Relaxed structures from a DFT study of these cases:
- (1,3-cyclohexadiene)(p-cymene)ruthenium adsorbed on a full inhibitor layer of (dimethylamino)trimethylsilane (bound by SiMe3(NMe2) + H* → SiC3H9* + C2H7N; 2.8 per nm²) on amorphous SiO2 with 4.1 OH per nm²
- the reaction O-H* + Ru(cymene)(chd) → O-Ru(cymene)(chd·H)* (Ru(cymene)(chd) = (1,3-cyclohexadiene)(p-cymene)ruthenium) at a full inhibitor layer of (dimethylamino)trimethylsilane (bound by SiMe3(NMe2) + H* → SiC3H9* + C2H7N; 2.8 per nm²) on amorphous SiO2 with 4.1 OH per nm²
- the reaction O-H* + Ru(cymene)(chd) → O-Ru(chd)(cymene·H)* (Ru(cymene)(chd) = (1,3-cyclohexadiene)(p-cymene)ruthenium) at a full inhibitor layer of (dimethylamino)trimethylsilane (bound by SiMe3(NMe2) + H* → SiC3H9* + C2H7N; 2.8 per nm²) on amorphous SiO2 with 4.1 OH per nm²
- (1,3-cyclohexadiene)(p-cymene)ruthenium adsorbed on a full inhibitor layer of (dimethylamino)trimethylsilane (bound by SiMe3(NMe2) + H* → SiC3H9* + C2H7N; 2.8 per nm²), less one molecule per cell, on amorphous SiO2 with 4.1 OH per nm²
- the reaction O-H* + Ru(cymene)(chd) → O-Ru(cymene)(chd·H)* (Ru(cymene)(chd) = (1,3-cyclohexadiene)(p-cymene)ruthenium) at a full inhibitor layer of (dimethylamino)trimethylsilane (bound by SiMe3(NMe2) + H* → SiC3H9* + C2H7N; 2.8 per nm²), less one molecule per cell, on amorphous SiO2 with 4.1 OH per nm²
- the reaction O-H* + Ru(cymene)(chd) → O-Ru(chd)(cymene·H)* (Ru(cymene)(chd) = (1,3-cyclohexadiene)(p-cymene)ruthenium) at a full inhibitor layer of (dimethylamino)trimethylsilane (bound by SiMe3(NMe2) + H* → SiC3H9* + C2H7N; 2.8 per nm²), less one molecule per cell, on amorphous SiO2 with 4.1 OH per nm²

They can include metastable forms and reference structures, such as a clean host or a free molecule. Learned potentials proposed many of the starting structures, and made any amorphous part.

A slab (C28H66O60RuSi33), relaxed in r2SCAN+rVV10 with the first 34 atoms held:
188
Lattice="12.0481 0 0 -0.1842 12.0409 0 0 0 32.5" pbc="T T F"
H 6.495 8.504 6
H 1.397 2.37 6.221
H 5.891 4.253 6.189
H 11.44 11.547 6.236
O 0.269 11.591 6.618
O 0.771 2.226 6.933
O 8.161 3.645 7.092
H 10.633 4.226 7.212
Si 6.606 3.958 7.436
Si 6.571 8.685 7.449
Si 0.771 0.764 7.654
O 7.192 10.182 7.744
H 2.94 4.14 7.884
Si 9.444 3.98 8.027
O 5.941 2.668 8.148
O 7.549 7.546 8.092
O 5.076 8.57 8.086
O 2.237 0.405 8.21
O 6.488 5.182 8.481
O 9.145 0.083 8.704
O 11.695 0.874 8.784
O 9.067 5.368 8.81
O 3.884 10.753 8.875
O 9.703 2.679 8.951
Si 7.654 6.183 8.968
Si 7.948 10.878 9.001
Si 3.326 0.06 9.347
Si 10.2 1.178 9.301
Si 4.285 9.267 9.312
O 8.806 9.659 9.647
O 2.968 8.441 9.835
O 6.863 11.426 10.101
O 5.329 9.28 10.562
O 2.308 11.819 10.685
Si 3.001 4.302 9.329
O 2.976 5.896 9.475
O 4.464 1.17 9.663
Si 5.349 2.525 9.653
O 4.374 3.759 9.981
O 1.802 3.577 10.145
O 7.302 6.456 10.516
Si 2.832 7.026 10.591
O 6.538 2.654 10.749
O 10.334 1.104 10.908
Si 9.223 9.498 11.215
O 1.396 6.783 11.32
O 11.748 3.271 11.55
O 10.698 10.037 11.534
O 4.136 7.029 11.576
O 9.038 3.199 11.734
Si 1.316 3.309 11.669
O 9.023 7.979 11.698
Si 7.116 11.487 11.717
Si 10.447 2.387 11.907
Si 7.689 7.091 11.938
Si 4.981 8.391 11.908
Si 7.594 2.482 11.956
Si 2.015 0.286 12.138
O 7.887 0.898 12.064
O 8.216 10.391 12.093
O 1.991 1.922 12.221
O 0.324 11.849 12.394
O 6.423 7.969 12.517
O 1.734 4.564 12.639
Si 1.182 6.098 12.792
O 5.919 11.214 12.774
O 4.009 9.24 12.87
Si 11.392 10.663 12.858
O 8.013 5.982 13.05
O 2.767 11.593 13.248
O 10.681 1.903 13.417
O 7.049 2.903 13.424
O 0.217 9.423 13.434
O 11.757 6.031 13.479
O 1.939 7.199 13.728
O 10.333 11.359 13.896
Si 3.385 10.26 13.955
Si 1.147 8.483 14.38
Si 5.94 11.339 14.417
Si 10.185 0.815 14.502
Si 8.344 6.202 14.632
H 4.268 3.663 14.703
O 6.051 0.868 14.772
O 8.627 1.172 14.798
Si 7.222 1.975 14.758
H 1.518 2.391 14.818
O 9.725 7.054 14.759
H 6.687 7.688 14.815
O 2.335 9.445 14.886
H 5.159 5.158 15.026
Si 11.245 6.547 14.963
O 4.553 10.713 14.957
O 7.166 10.595 15.133
H 1.249 11.668 15.152
O 7.114 7 15.336
O 8.638 4.83 15.392
O 0.124 7.819 15.442
C 4.575 4.358 15.49
H 7.945 4.212 15.687
C 1.23 2.651 15.841
H 0.605 3.544 15.793
O 10.936 1.017 15.897
H 3.669 4.809 15.902
O 6.965 2.912 16.051
O 11.368 5.408 16.079
H 9.582 8.986 16.085
C 1.121 11.71 16.233
H 2.147 2.904 16.376
H 10.123 10.637 16.409
H 0.585 10.807 16.534
Si 0.367 1.207 16.626
C 9.433 9.855 16.725
Si 7.68 10.441 16.726
H 2.118 11.683 16.68
H 4.317 1.336 16.844
Si 5.566 3.492 16.803
H 2.92 7.486 17.071
H 10.107 2.9 17.206
H 8.5 0.751 17.339
H 6.677 8.224 17.26
H 4.566 6.926 17.386
H 5.496 9.534 17.351
H 6.77 0.469 17.574
C 4.603 2.097 17.574
C 6.529 9.256 17.576
C 7.758 0.016 17.652
Si 10.939 5.211 17.681
H 6.725 5.484 17.735
H 9.096 6.893 17.706
H 9.699 9.57 17.746
H 8.83 3.966 17.761
C 3.575 7.048 17.828
C 9.875 3.702 17.908
H 1.987 9.682 17.9
H 3.688 2.502 18.018
C 6.186 4.622 18.137
H 3.186 6.057 18.074
H 1.168 4.347 18.211
H 10.638 7.604 18.218
C 10.012 6.711 18.275
H 5.158 1.614 18.381
C 0.102 1.342 18.465
C 0.489 5.092 18.63
H 0.992 6.061 18.606
H 11.783 10.462 18.597
H 11.218 0.844 18.75
H 5.351 4.997 18.728
H 6.661 9.311 18.66
H 7.743 11.842 18.713
H 0.056 2.366 18.83
H 6.852 4.081 18.813
H 4.133 8.865 18.791
C 1.527 9.263 18.788
H 9.981 3.307 18.921
H 0.916 0.831 18.983
C 3.647 7.929 19.08
C 0.25 9.712 19.184
H 9.731 6.571 19.324
H 2.96 0.242 19.481
C 2.27 8.325 19.557
H 0.311 4.842 19.679
H 5.524 7.156 19.809
H 4.889 11.15 20.087
C 4.501 7.287 20.164
H 4.12 6.299 20.439
H 9.579 9.125 20.409
C 11.721 9.264 20.403
H 10.204 10.776 20.492
C 2.892 11.812 20.456
C 1.656 7.838 20.743
C 10.371 9.753 20.832
Ru 1.725 10.041 20.838
C 4.333 11.64 20.893
H 4.99 0.581 21.038
H 4.522 7.906 21.063
C 0.374 8.278 21.149
H 1.232 0.743 21.259
C 2.049 0.048 21.421
H 2.198 7.156 21.385
H 10.272 9.731 21.918
H 5.059 9.947 22.047
H -0.045 7.917 22.082
C 4.396 10.805 22.178
C 3.006 10.321 22.554
C 1.921 11.258 22.575
H 4.818 11.392 23.004
H 2.984 9.547 23.32
H 1.149 11.284 23.337

A slab (C28H66O60RuSi33), relaxed in r2SCAN+rVV10 with the first 34 atoms held:
188
Lattice="12.0481 0 0 -0.1842 12.0409 0 0 0 32.5" pbc="T T F"
H 6.495 8.504 6
H 1.397 2.37 6.221
H 5.891 4.253 6.189
H 11.44 11.547 6.236
O 0.269 11.591 6.618
O 0.771 2.226 6.933
O 8.161 3.645 7.092
H 10.633 4.226 7.212
Si 6.606 3.958 7.436
Si 6.571 8.685 7.449
Si 0.771 0.764 7.654
O 7.192 10.182 7.744
H 2.94 4.14 7.884
Si 9.444 3.98 8.027
O 5.941 2.668 8.148
O 7.549 7.546 8.092
O 5.076 8.57 8.086
O 2.237 0.405 8.21
O 6.488 5.182 8.481
O 9.145 0.083 8.704
O 11.695 0.874 8.784
O 9.067 5.368 8.81
O 3.884 10.753 8.875
O 9.703 2.679 8.951
Si 7.654 6.183 8.968
Si 7.948 10.878 9.001
Si 3.326 0.06 9.347
Si 10.2 1.178 9.301
Si 4.285 9.267 9.312
O 8.806 9.659 9.647
O 2.968 8.441 9.835
O 6.863 11.426 10.101
O 5.329 9.28 10.562
O 2.308 11.819 10.685
Si 3.009 4.298 9.328
O 3.029 5.894 9.452
O 4.471 1.161 9.662
Si 5.357 2.516 9.657
O 4.372 3.74 9.991
O 1.794 3.602 10.148
O 7.297 6.453 10.515
Si 2.855 7.017 10.569
O 6.545 2.639 10.758
O 10.335 1.099 10.909
Si 9.209 9.492 11.216
O 1.409 6.763 11.263
O 10.678 10.046 11.524
O 11.747 3.254 11.577
O 4.141 7.03 11.576
Si 1.315 3.31 11.672
O 9.022 7.97 11.697
Si 7.106 11.482 11.719
O 9.044 3.183 11.758
Si 10.45 2.363 11.934
Si 7.69 7.08 11.938
Si 4.982 8.393 11.911
Si 7.599 2.466 11.97
Si 1.997 0.29 12.13
O 7.898 0.882 12.074
O 8.187 10.367 12.097
O 1.992 1.923 12.21
O 0.305 11.854 12.382
O 6.424 7.962 12.518
O 1.736 4.567 12.639
Si 1.186 6.105 12.738
Si 11.38 10.66 12.846
O 5.898 11.237 12.775
O 4.016 9.245 12.877
O 8.019 5.965 13.043
O 2.739 11.596 13.242
O 10.673 1.867 13.445
O 7.05 2.879 13.439
O 11.737 6.077 13.359
O 0.207 9.412 13.403
O 1.943 7.204 13.679
Si 3.362 10.27 13.945
O 10.324 11.329 13.903
Si 1.142 8.475 14.344
Si 5.91 11.337 14.42
Si 10.18 0.779 14.536
Si 8.347 6.204 14.626
H 4.142 3.218 14.703
H 4.908 4.813 14.684
H 6.715 7.719 14.72
O 6.06 0.858 14.814
O 8.627 1.16 14.844
Si 7.226 1.969 14.786
O 9.745 7.025 14.752
Si 11.266 6.511 14.876
O 2.306 9.46 14.866
H 1.899 1.127 14.959
O 4.507 10.747 14.959
O 7.095 10.519 15.124
C 4.425 4.071 15.326
O 7.136 7.061 15.284
O 8.622 4.853 15.427
O 0.132 7.779 15.397
H 1.245 2.63 15.607
H 7.938 4.221 15.712
H 3.502 4.514 15.711
O 10.929 0.927 15.941
C 1.605 1.634 15.88
O 11.478 5.299 15.899
H 0.074 10.392 15.929
O 6.962 2.935 16.061
H 9.41 8.837 16.221
H 2.508 1.75 16.482
H 9.866 10.517 16.494
Si 5.541 3.571 16.727
Si 7.449 10.256 16.749
Si 0.29 0.673 16.781
H 5.392 8.861 16.814
C 9.211 9.716 16.834
C 0.447 10.891 16.822
H 1.516 10.7 16.907
H 6.503 5.813 17.174
H 4.538 1.362 17.299
H 10.211 2.936 17.342
H 8.113 0.591 17.385
C 6.264 8.999 17.458
H 6.409 0.184 17.637
Si 11.384 5.127 17.552
H 6.74 8.026 17.574
H 1.593 8.421 17.648
H 1.424 3.78 17.656
H -0.045 10.429 17.681
C 7.244 11.843 17.705
C 4.78 2.285 17.829
H 9.132 4.238 17.837
C 6.049 5.019 17.768
H 1.752 5.508 17.776
H 9.482 9.482 17.867
C 10.13 3.822 17.975
H 9.803 6.967 18.004
H 11.459 7.579 18.045
H 3.299 8.076 17.951
C 1.073 4.714 18.099
H 3.962 10.485 18.125
H 3.861 2.671 18.28
H 5.165 5.441 18.258
C 10.824 6.733 18.317
C 2.342 8.283 18.433
H 5.903 9.325 18.436
C 0.095 1.184 18.557
H 5.473 2.046 18.639
H 6.748 4.719 18.552
H 0.124 2.254 18.747
H 7.44 11.638 18.762
H 11.208 0.788 18.962
H 10.225 3.507 19.017
H 2.054 7.41 19.021
C 3.333 10.554 19.005
H 0.913 0.717 19.115
H 1.152 4.623 19.186
C 2.442 9.489 19.314
H 10.818 6.648 19.407
H 4.423 0.351 19.666
C 3.48 11.653 19.885
H 5.585 7.771 20.254
C 1.611 9.629 20.459
H 6.527 10.106 20.533
H 2.294 2.389 20.619
H 0.914 8.839 20.715
C 5.357 8.397 21.111
Ru 3.76 9.798 21.062
C 2.723 11.763 21.079
H 4.738 1.947 21.183
C 5.903 9.706 21.331
C 1.778 10.724 21.335
H 1.015 1.636 21.574
C 2.041 2.005 21.612
C 3.023 0.9 22.017
H 3.81 7.104 21.982
C 4.442 1.454 22.112
C 4.377 8.025 22.074
H 5.157 0.656 22.319
H 2.084 2.837 22.318
H 1.207 10.756 22.256
C 6.349 10.082 22.733
H 6.622 11.14 22.763
H 4.504 2.199 22.907
H 2.735 0.535 23.01
H 7.261 9.527 22.99
C 4.102 9.036 23.053
H 3.225 8.867 23.675
C 5.231 9.779 23.737
H 4.832 10.708 24.156
H 5.612 9.198 24.588

A slab (C28H66O60RuSi33), relaxed in r2SCAN+rVV10 with the first 34 atoms held:
188
Lattice="12.0481 0 0 -0.1842 12.0409 0 0 0 32.5" pbc="T T F"
H 6.495 8.504 6
H 1.397 2.37 6.221
H 5.891 4.253 6.189
H 11.44 11.547 6.236
O 0.269 11.591 6.618
O 0.771 2.226 6.933
O 8.161 3.645 7.092
H 10.633 4.226 7.212
Si 6.606 3.958 7.436
Si 6.571 8.685 7.449
Si 0.771 0.764 7.654
O 7.192 10.182 7.744
H 2.94 4.14 7.884
Si 9.444 3.98 8.027
O 5.941 2.668 8.148
O 7.549 7.546 8.092
O 5.076 8.57 8.086
O 2.237 0.405 8.21
O 6.488 5.182 8.481
O 9.145 0.083 8.704
O 11.695 0.874 8.784
O 9.067 5.368 8.81
O 3.884 10.753 8.875
O 9.703 2.679 8.951
Si 7.654 6.183 8.968
Si 7.948 10.878 9.001
Si 3.326 0.06 9.347
Si 10.2 1.178 9.301
Si 4.285 9.267 9.312
O 8.806 9.659 9.647
O 2.968 8.441 9.835
O 6.863 11.426 10.101
O 5.329 9.28 10.562
O 2.308 11.819 10.685
Si 3.005 4.299 9.328
O 2.999 5.895 9.465
O 4.467 1.166 9.662
Si 5.352 2.521 9.654
O 4.373 3.751 9.986
O 1.799 3.584 10.144
O 7.297 6.455 10.514
Si 2.841 7.022 10.581
O 6.543 2.649 10.748
O 10.335 1.104 10.908
Si 9.212 9.499 11.218
O 1.4 6.772 11.293
O 10.683 10.041 11.54
O 11.749 3.265 11.561
O 4.135 7.031 11.578
O 9.042 3.197 11.74
Si 1.317 3.307 11.669
O 9.021 7.977 11.697
Si 7.109 11.491 11.718
Si 10.448 2.38 11.917
Si 7.692 7.083 11.935
Si 4.984 8.391 11.909
Si 7.598 2.479 11.957
Si 2.001 0.285 12.135
O 7.898 0.895 12.061
O 8.194 10.38 12.097
O 1.992 1.921 12.217
O 0.306 11.858 12.381
O 6.423 7.956 12.52
O 1.741 4.563 12.636
Si 1.186 6.096 12.766
O 5.903 11.247 12.773
O 4.022 9.248 12.873
Si 11.385 10.666 12.86
O 8.034 5.967 13.034
O 2.733 11.586 13.254
O 10.674 1.892 13.428
O 7.045 2.899 13.421
O 11.754 6.043 13.432
O 0.225 9.43 13.424
O 1.941 7.198 13.703
O 10.332 11.352 13.91
Si 3.375 10.262 13.953
Si 1.151 8.479 14.362
Si 5.914 11.36 14.418
Si 10.172 0.807 14.515
Si 8.368 6.186 14.616
H 4.21 3.477 14.659
H 5.1 5.004 14.725
H 6.692 7.65 14.746
O 6.04 0.886 14.796
O 8.612 1.165 14.802
Si 7.217 1.984 14.765
O 9.747 7.039 14.757
H 1.572 2.131 14.896
Si 11.267 6.531 14.931
O 2.341 9.429 14.881
O 4.523 10.747 14.958
O 7.118 10.576 15.127
C 4.546 4.277 15.325
O 7.136 6.996 15.297
H 1.105 11.421 15.313
O 8.678 4.822 15.384
O 0.133 7.809 15.424
H 7.996 4.194 15.687
H 3.652 4.777 15.71
H 0.753 3.372 15.842
O 10.901 1.007 15.923
C 1.305 2.432 15.914
O 6.983 2.946 16.046
O 11.446 5.368 16.016
H 9.472 8.942 16.107
H 2.239 2.621 16.447
C 0.939 11.495 16.387
H 9.977 10.598 16.46
Si 0.31 1.079 16.711
Si 5.587 3.625 16.721
Si 7.547 10.37 16.739
H 0.299 10.657 16.676
C 9.304 9.795 16.764
H 1.907 11.369 16.877
H 4.385 1.481 17.095
H 6.58 8.129 17.214
H 8.343 0.677 17.336
H 10.141 2.98 17.323
H 6.813 5.697 17.324
H 5.339 9.386 17.261
C 6.374 9.152 17.525
H 6.617 0.385 17.611
C 4.695 2.33 17.709
Si 11.166 5.237 17.655
C 7.427 11.98 17.671
C 6.173 4.983 17.843
H 9.397 6.971 17.846
H 9.573 9.5 17.78
H 8.974 4.179 17.858
C 9.997 3.829 17.993
H 1.331 4.164 18.1
H 11.005 7.678 18.067
H 1.081 9.2 18.095
H 3.799 2.764 18.163
H 5.308 5.536 18.217
H 1.396 5.924 18.248
C 10.386 6.806 18.282
H 3.3 8.139 18.375
C -0.019 1.284 18.537
H 5.311 1.95 18.526
C 0.789 5.039 18.46
H 6.453 9.208 18.615
H 6.711 4.586 18.707
H 4.672 10.999 18.75
H 7.619 11.774 18.728
H 11.003 0.986 18.768
H 2.81 0.394 18.928
H 0.119 2.303 18.896
H 10.099 3.474 19.022
H 0.648 0.632 19.105
C 1.413 8.915 19.086
H 11.299 10.485 19.137
C 2.674 8.302 19.246
H 10.266 6.742 19.368
H 0.698 4.961 19.547
H 5.008 7.299 19.719
C 4.318 11.25 19.747
C 3.12 12.03 19.803
H 3.526 5.291 19.912
H 10.532 9.214 20.09
C 11.352 9.937 20.077
C 0.625 9.245 20.219
H 6.145 0.36 20.533
C 3.162 7.903 20.529
Ru 2.665 10.088 20.543
C 4.451 7.127 20.648
H 6.141 10.669 20.713
H 5.047 5.036 20.782
C 4.132 5.631 20.755
C 5.409 11.481 20.774
H 11.19 10.642 20.895
C 2.74 0.094 21.106
H 1.784 0.577 21.281
C 1.105 8.858 21.501
C 2.346 8.186 21.646
H 3.568 5.43 21.67
H 6.285 7.048 21.785
C 5.331 7.579 21.808
H 5.522 8.651 21.753
C 3.296 11.428 22.11
C 4.804 11.565 22.18
H 0.533 9.12 22.383
H 2.698 7.945 22.641
H 5.257 0.472 22.666
H 4.865 7.366 22.773
H 5.202 10.773 22.82
H 2.805 11.318 23.076

A slab (C12H44O60Si33), relaxed in r2SCAN+rVV10 with the first 34 atoms held:
149
Lattice="12.0481 0 0 -0.1842 12.0409 0 0 0 27.5" pbc="T T F"
H 6.495 8.504 6
H 1.397 2.37 6.221
H 5.891 4.253 6.189
H 11.44 11.547 6.235
O 0.269 11.591 6.618
O 0.771 2.226 6.933
O 8.161 3.645 7.092
H 10.633 4.226 7.212
Si 6.606 3.958 7.436
Si 6.571 8.685 7.449
Si 0.771 0.764 7.654
O 7.192 10.182 7.743
H 2.94 4.14 7.884
Si 9.444 3.98 8.027
O 5.941 2.668 8.148
O 7.549 7.546 8.092
O 5.076 8.57 8.086
O 2.237 0.405 8.21
O 6.488 5.182 8.481
O 9.145 0.083 8.704
O 11.695 0.874 8.784
O 9.067 5.368 8.81
O 3.884 10.753 8.875
O 9.703 2.679 8.951
Si 7.654 6.183 8.968
Si 7.948 10.878 9
Si 3.326 0.06 9.347
Si 10.2 1.178 9.301
Si 4.285 9.267 9.312
O 8.806 9.659 9.647
O 2.968 8.441 9.835
O 6.863 11.426 10.101
O 5.329 9.28 10.562
O 2.308 11.819 10.685
Si 3.009 4.298 9.328
O 3.027 5.894 9.453
O 4.472 1.161 9.663
Si 5.357 2.517 9.658
O 4.372 3.74 9.991
O 1.793 3.605 10.15
O 7.296 6.458 10.514
Si 2.856 7.017 10.569
O 6.547 2.643 10.758
O 10.334 1.098 10.91
Si 9.209 9.491 11.215
O 1.412 6.767 11.269
O 10.68 10.046 11.511
O 11.748 3.25 11.584
O 4.143 7.029 11.575
Si 1.316 3.313 11.675
O 9.019 7.971 11.704
Si 7.107 11.481 11.718
O 9.048 3.178 11.769
Si 10.453 2.356 11.94
Si 7.686 7.08 11.94
Si 4.98 8.394 11.912
Si 7.599 2.467 11.973
Si 1.998 0.294 12.127
O 7.893 0.882 12.075
O 8.193 10.371 12.097
O 1.998 1.927 12.212
O 0.304 11.861 12.376
O 6.42 7.961 12.523
O 1.734 4.57 12.643
Si 1.186 6.108 12.743
Si 11.386 10.659 12.831
O 5.899 11.226 12.771
O 4.006 9.241 12.876
O 8.004 5.955 13.038
O 2.742 11.597 13.236
O 7.053 2.882 13.443
O 11.733 6.084 13.355
O 0.221 9.413 13.373
O 10.686 1.853 13.45
O 1.941 7.204 13.69
Si 3.358 10.27 13.943
O 10.332 11.314 13.899
Si 1.138 8.484 14.337
Si 5.908 11.338 14.414
Si 10.184 0.761 14.534
Si 8.34 6.156 14.624
H 4.143 3.156 14.748
O 9.726 6.995 14.749
H 6.673 7.62 14.747
O 6.055 0.861 14.8
O 8.632 1.149 14.828
Si 7.232 1.961 14.783
H 4.884 4.762 14.769
H 1.884 0.954 14.946
Si 11.259 6.522 14.871
O 2.29 9.478 14.869
O 4.508 10.744 14.953
O 7.1 10.544 15.134
O 7.115 6.977 15.312
C 4.412 3.997 15.393
O 8.641 4.793 15.396
O 0.105 7.807 15.379
H 1.285 2.497 15.55
H 7.955 4.184 15.726
H 3.484 4.419 15.788
O 10.923 0.888 15.949
C 1.619 1.501 15.853
O 11.507 5.327 15.905
H 0.073 10.305 16.036
O 6.974 2.903 16.076
H 9.824 9.993 16.212
H 2.535 1.61 16.436
H 9.051 8.439 16.476
Si 0.279 0.623 16.796
Si 5.542 3.477 16.774
C 9.098 9.465 16.833
Si 7.456 10.302 16.759
C 0.371 10.833 16.94
H 5.933 8.354 17.001
H 1.419 10.598 17.137
H 4.613 1.218 17.26
H 6.483 5.718 17.279
H 8.633 0.468 17.37
H 10.228 3.016 17.377
H 6.875 0.51 17.528
H 1.545 3.813 17.51
C 6.09 9.296 17.528
H 5.147 9.846 17.536
Si 11.49 5.159 17.558
C 7.574 11.928 17.665
C 4.796 2.134 17.825
H 1.852 5.529 17.788
H 11.82 10.424 17.757
H 9.212 4.364 17.872
C 6.037 4.904 17.852
H 9.473 9.459 17.859
C 10.192 3.905 18.008
C 1.186 4.698 18.039
H 10.023 7.063 18.144
H 11.706 7.591 18.058
H 3.84 2.481 18.229
H 5.156 5.303 18.362
C 11.051 6.776 18.372
C 0.108 1.245 18.54
H 0.151 2.325 18.646
H 6.747 4.586 18.62
H 6.348 9.055 18.563
H 5.441 1.893 18.673
H 7.657 11.715 18.735
H 11.219 0.896 18.981
H 0.926 0.817 19.127
H 10.278 3.592 19.051
H 1.278 4.512 19.112
H 11.13 6.675 19.458

A slab (C28H66O60RuSi33), relaxed in r2SCAN+rVV10 with the first 34 atoms held:
188
Lattice="12.0481 0 0 -0.1842 12.0409 0 0 0 32.5" pbc="T T F"
H 6.495 8.504 6
H 1.397 2.37 6.221
H 5.891 4.253 6.189
H 11.44 11.547 6.236
O 0.269 11.591 6.618
O 0.771 2.226 6.933
O 8.161 3.645 7.092
H 10.633 4.226 7.212
Si 6.606 3.958 7.436
Si 6.571 8.685 7.449
Si 0.771 0.764 7.654
O 7.192 10.182 7.744
H 2.94 4.14 7.884
Si 9.444 3.98 8.027
O 5.941 2.668 8.148
O 7.549 7.546 8.092
O 5.076 8.57 8.086
O 2.237 0.405 8.21
O 6.488 5.182 8.481
O 9.145 0.083 8.704
O 11.695 0.874 8.784
O 9.067 5.368 8.81
O 3.884 10.753 8.875
O 9.703 2.679 8.951
Si 7.654 6.183 8.968
Si 7.948 10.878 9.001
Si 3.326 0.06 9.347
Si 10.2 1.178 9.301
Si 4.285 9.267 9.312
O 8.806 9.659 9.647
O 2.968 8.441 9.835
O 6.863 11.426 10.101
O 5.329 9.28 10.562
O 2.308 11.819 10.685
Si 3.038 4.302 9.32
O 3.081 5.897 9.436
Si 5.357 2.503 9.642
O 4.47 1.157 9.659
O 4.388 3.731 10.004
O 1.809 3.612 10.118
O 7.395 6.389 10.587
Si 2.866 7.013 10.552
O 6.597 2.596 10.67
O 10.359 1.111 10.91
O 1.399 6.745 11.2
Si 9.179 9.48 11.225
O 10.627 10.101 11.513
Si 1.351 3.33 11.647
O 11.784 3.283 11.565
O 4.124 7.037 11.587
O 9.089 3.203 11.665
O 9.039 7.963 11.721
Si 7.107 11.493 11.702
Si 10.486 2.394 11.909
Si 7.656 2.469 11.869
Si 4.98 8.396 11.919
Si 1.944 0.309 12.099
O 7.932 0.883 12.076
Si 7.718 7.064 12.051
O 8.14 10.343 12.108
O 2.001 1.937 12.183
O 0.23 11.937 12.335
O 6.419 7.969 12.502
O 1.816 4.588 12.595
Si 1.196 6.104 12.68
O 5.829 11.269 12.666
Si 11.305 10.75 12.825
O 4.002 9.248 12.89
O 2.628 11.571 13.212
O 7.087 2.986 13.277
O 11.765 5.959 13.326
O 10.664 1.952 13.448
O 8.023 6.178 13.38
O 0.146 9.527 13.405
H 4.271 2.789 13.632
O 1.868 7.273 13.607
H 5.832 5.386 13.879
Si 3.291 10.275 13.916
O 10.239 11.429 13.872
H 4.142 5.618 14.287
Si 1.041 8.519 14.295
Si 5.822 11.439 14.291
Si 10.134 0.874 14.533
O 6.094 0.955 14.608
H 8.026 8.907 14.629
Si 7.192 2.128 14.656
C 3.974 2.833 14.683
H 3.006 3.344 14.709
C 5.139 5.482 14.716
O 8.718 8.27 14.846
O 8.615 1.369 14.886
Si 11.502 6.249 14.924
Si 8.465 6.655 14.933
O 2.232 9.474 14.858
O 4.416 10.896 14.873
H 3.841 1.817 15.043
O 6.974 10.623 15.074
H 1.861 0.563 15.212
O 9.957 6.034 15.194
H 5.416 6.367 15.283
O -0.013 7.775 15.275
Si 5.16 3.881 15.661
O 6.697 3.168 15.778
O 10.904 0.946 15.94
O 0.337 5.289 15.887
H 11.427 10.095 16.001
H 1.588 2.074 16.06
H 3.214 6.301 16.103
C 1.651 0.992 16.193
O 7.597 6.197 16.19
H 4.824 9.045 16.402
H 6.239 7.997 16.628
H 2.432 7.75 16.722
Si 6.784 10.423 16.742
H 2.51 0.776 16.834
Si 0.071 0.331 16.888
C 2.65 6.703 16.943
C -0.148 10.513 16.89
H 8.709 4.011 16.97
C 5.748 8.91 16.967
H 9.113 9.637 16.981
H 0.868 10.117 16.959
H 10.335 3.434 17.126
H 8.972 11.387 17.154
H 4.784 11.824 17.211
H 6.428 0.771 17.255
Si 1.072 5.782 17.304
H 8.7 1.562 17.374
C 4.638 3.958 17.439
C 8.507 10.433 17.415
C 5.834 11.836 17.504
H 3.723 4.524 17.57
H 11.336 10.145 17.748
H 4.473 2.949 17.829
H 1.782 3.426 17.792
C 9.448 3.556 17.753
H 3.309 6.698 17.814
H 5.425 4.424 18.038
H 10.954 6.841 17.959
H 8.129 7.914 18.035
H 0.236 7.987 18.033
H 5.477 8.798 18.017
H 6.673 2.504 18.127
Ru 7.976 5.37 18.078
C 8.807 2.246 18.214
C -0.043 6.954 18.238
C 1.329 4.253 18.338
H 5.917 6.754 18.258
H 8.514 10.346 18.502
H 5.883 11.727 18.593
C 11.904 0.865 18.66
H 0.37 3.908 18.728
H 11.747 1.934 18.792
H 9.482 1.781 18.931
C 7.466 2.54 18.871
C 9.653 4.518 18.872
H 10.585 5.05 18.998
C 7.88 7.41 18.961
H 11.078 0.329 19.132
C 6.616 6.742 19.091
H 10.207 8.712 19.059
H 0.769 0.598 19.203
H 1.968 4.474 19.197
H 0.03 6.793 19.317
C 7.457 3.89 19.534
H 7.223 1.773 19.617
H 4.4 5.46 19.594
H 3.881 7.924 19.653
C 8.664 4.534 19.896
C 8.581 7.805 20.145
C 9.832 8.631 20.074
H 6.591 4.088 20.158
C 6.055 6.508 20.389
C 4.62 6.044 20.493
H 2.64 6.954 20.456
C 3.688 7.264 20.5
H 9.652 9.643 20.451
H 10.622 8.2 20.692
H 8.765 5.183 20.754
C 8.045 7.489 21.368
H 3.837 7.843 21.416
C 6.794 6.845 21.493
H 3.307 4.785 21.659
C 4.332 5.16 21.705
H 5.004 4.301 21.75
H 8.571 7.792 22.27
H 6.394 6.676 22.486
H 4.43 5.716 22.64
